Relaxed crystal structures

NaCuTiO3 (C2/m), relaxed in r2SCAN:
{"group": "C2/m", "cell": {"a": 16.392, "b": 3.615, "c": 5.932, "beta": 93.22}, "sites": [["Na", "4i", 0.3726, 0.5, 0.4686], ["Cu", "4i", 0.5129, 0, 0.2285], ["Ti", "4i", 0.3291, 0, 1.0073], ["O", "4i", 0.2059, 0, -0.0753], ["O", "4i", 0.404, 0, 0.2448], ["O", "4i", 0.3757, 0, 0.7415]]}

LuCuZn2O4 (P-3m1), relaxed in r2SCAN:
{"group": "P-3m1", "cell": {"a": 3.335, "c": 10.812}, "sites": [["Lu", "1a", 0, 0, 0], ["Cu", "1b", 0, 0, 0.5], ["Zn", "2d", "1/3", "2/3", 0.282], ["O", "2d", "1/3", "2/3", 0.1012], ["O", "2c", 0, 0, 0.3305]]}

TmCuZn2O4 (P-3m1), relaxed in r2SCAN:
{"group": "P-3m1", "cell": {"a": 3.347, "c": 10.772}, "sites": [["Tm", "1a", 0, 0, 0], ["Cu", "1b", 0, 0, 0.5], ["Zn", "2d", "1/3", "2/3", 0.2821], ["O", "2d", "1/3", "2/3", 0.1008], ["O", "2c", 0, 0, 0.33]]}

LuCuZn2O4 (R-3m), relaxed in r2SCAN:
{"group": "R-3m", "cell": {"a": 3.324, "c": 32.622}, "sites": [["Lu", "3a", 0, 0, 0], ["Cu", "3b", 0, 0, 0.5], ["Zn", "6c", 0, 0, 0.2393], ["O", "6c", 0, 0, 0.2995], ["O", "6c", 0, 0, 0.4438]]}

HoCuZn2O4 (P-3m1), relaxed in r2SCAN:
{"group": "P-3m1", "cell": {"a": 3.378, "c": 10.753}, "sites": [["Ho", "1a", 0, 0, 0], ["Cu", "1b", 0, 0, 0.5], ["Zn", "2d", "1/3", "2/3", 0.2839], ["O", "2d", "1/3", "2/3", 0.1025], ["O", "2c", 0, 0, 0.3299]]}

ErCuZn2O4 (P-3m1), relaxed in r2SCAN:
{"group": "P-3m1", "cell": {"a": 3.363, "c": 10.763}, "sites": [["Er", "1a", 0, 0, 0], ["Cu", "1b", 0, 0, 0.5], ["Zn", "2d", "1/3", "2/3", 0.2831], ["O", "2d", "1/3", "2/3", 0.1017], ["O", "2c", 0, 0, 0.33]]}

HoCuZn2O4 (P-3m1), relaxed in HSE06:
{"group": "P-3m1", "cell": {"a": 3.384, "c": 10.826}, "sites": [["Ho", "1a", 0, 0, 0], ["Cu", "1b", 0, 0, 0.5], ["Zn", "2d", "1/3", "2/3", 0.2822], ["O", "2d", "1/3", "2/3", 0.1014], ["O", "2c", 0, 0, 0.3304]]}
